Relaxed structures: Ag(111) on Ta2O5(110) (B-type pentoxide structure)

The metal film is strained to fit the substrate, and the learned potential PET-MAD placed it. DFT then relaxed the substrate's upper half and the film's two nearest planes, with the rest of the film rigid.

The substrate's slab alone (60 O and 24 Ta atoms), relaxed in r2SCAN+rVV10:
84
Lattice="5.5122 0 0 0.8067 19.9567 0 0 0 28.8975" pbc="T T F"
O 5.238 4.627 5.5
O 3.67 11.279 5.5
O 2.101 17.931 5.5
O 0.276 0.993 5.628
O 4.22 7.646 5.628
O 2.652 14.298 5.628
Ta 0.214 2.833 6.097
Ta 4.157 9.485 6.097
Ta 2.589 16.138 6.097
O 2.724 0.577 6.55
O 1.156 7.229 6.55
O 5.099 13.881 6.55
O 1.899 3.075 6.663
Ta 5.02 6.116 6.748
O 5.842 9.727 6.663
Ta 3.451 12.768 6.748
O 4.274 16.38 6.663
Ta 1.883 19.42 6.748
O 4.558 2.713 7.479
O 2.99 9.365 7.479
O 1.421 16.017 7.479
O 3.505 5.5 7.644
O 1.936 12.152 7.644
O 5.88 18.804 7.644
Ta 2.895 1.831 7.968
Ta 1.326 8.483 7.968
Ta 5.27 15.136 7.968
O 0.696 5.204 8.106
O 4.64 11.856 8.106
O 3.071 18.509 8.106
O 1.092 0.965 8.439
O 5.036 7.617 8.439
O 3.467 14.269 8.439
O 3.882 0.627 9.082
O 2.314 7.279 9.082
O 0.745 13.931 9.082
O 2.566 3.295 9.241
Ta 2.202 5.169 9.203
O 0.997 9.947 9.241
Ta 0.634 11.821 9.203
O 4.941 16.599 9.241
Ta 4.577 18.474 9.203
Ta 0.146 1.119 10.227
O 5.389 2.957 10.177
O 4.007 5.627 10.222
Ta 4.089 7.771 10.227
O 3.82 9.61 10.177
O 2.439 12.279 10.222
Ta 2.521 14.424 10.227
O 2.252 16.262 10.177
O 0.87 18.931 10.222
O 1.281 5.306 10.94
O 5.225 11.958 10.94
O 3.656 18.611 10.94
O 1.683 1.063 11.292
O 5.627 7.715 11.292
O 4.058 14.367 11.292
Ta 4.984 4.466 11.387
Ta 3.415 11.119 11.387
Ta 1.847 17.771 11.387
O 4.392 0.755 11.743
O 2.823 7.407 11.743
O 1.255 14.059 11.743
O 3.33 3.563 11.882
O 1.762 10.216 11.882
O 5.705 16.868 11.882
Ta 2.853 0.144 12.632
Ta 1.285 6.796 12.632
Ta 5.228 13.448 12.632
O 0.467 3.208 12.716
O 4.411 9.861 12.716
O 2.842 16.513 12.716
O 5.143 5.695 12.822
O 3.574 12.347 12.822
O 2.006 18.999 12.822
Ta 2.157 3.432 13.263
Ta 0.589 10.084 13.263
Ta 4.532 16.737 13.263
O 2.087 5.271 13.744
O 0.519 11.924 13.744
O 4.462 18.576 13.744
O 2.643 1.638 13.87
O 1.074 8.29 13.87
O 5.018 14.943 13.87

The strained film alone (64 Ag atoms), relaxed in r2SCAN+rVV10:
64
Lattice="5.5122 0 0 0.8067 19.9567 0 0 0 28.8975" pbc="T T F"
Ag 2.263 1.138 16.04
Ag 5.019 1.138 16.04
Ag 0.985 3.633 16.04
Ag 3.741 3.633 16.04
Ag 2.464 6.127 16.04
Ag 5.22 6.127 16.04
Ag 1.187 8.622 16.04
Ag 3.943 8.622 16.04
Ag 2.666 11.116 16.04
Ag 5.422 11.116 16.04
Ag 1.389 13.611 16.04
Ag 4.145 13.611 16.04
Ag 2.868 16.105 16.04
Ag 5.624 16.105 16.04
Ag 1.59 18.6 16.04
Ag 4.346 18.6 16.04
Ag 0.871 2.022 18.443
Ag 3.627 2.022 18.443
Ag 2.35 4.516 18.443
Ag 5.106 4.516 18.443
Ag 1.073 7.011 18.443
Ag 3.829 7.011 18.443
Ag 2.552 9.505 18.443
Ag 5.308 9.505 18.443
Ag 1.275 12 18.443
Ag 4.031 12 18.443
Ag 2.754 14.495 18.443
Ag 5.51 14.495 18.443
Ag 1.476 16.989 18.443
Ag 4.232 16.989 18.443
Ag 2.955 19.484 18.443
Ag 5.711 19.484 18.443
Ag 0.771 0.395 20.828
Ag 3.527 0.395 20.828
Ag 2.25 2.89 20.828
Ag 5.006 2.89 20.828
Ag 0.973 5.384 20.828
Ag 3.729 5.384 20.828
Ag 2.451 7.879 20.828
Ag 5.208 7.879 20.828
Ag 1.174 10.373 20.828
Ag 3.93 10.373 20.828
Ag 2.653 12.868 20.828
Ag 5.409 12.868 20.828
Ag 1.376 15.362 20.828
Ag 4.132 15.362 20.828
Ag 2.855 17.857 20.828
Ag 5.611 17.857 20.828
Ag 2.183 1.226 23.181
Ag 4.939 1.226 23.181
Ag 0.905 3.721 23.181
Ag 3.662 3.721 23.181
Ag 2.384 6.216 23.181
Ag 5.14 6.216 23.181
Ag 1.107 8.71 23.181
Ag 3.863 8.71 23.181
Ag 2.586 11.205 23.181
Ag 5.342 11.205 23.181
Ag 1.309 13.699 23.181
Ag 4.065 13.699 23.181
Ag 2.788 16.194 23.181
Ag 5.544 16.194 23.181
Ag 1.51 18.689 23.181
Ag 4.267 18.689 23.181
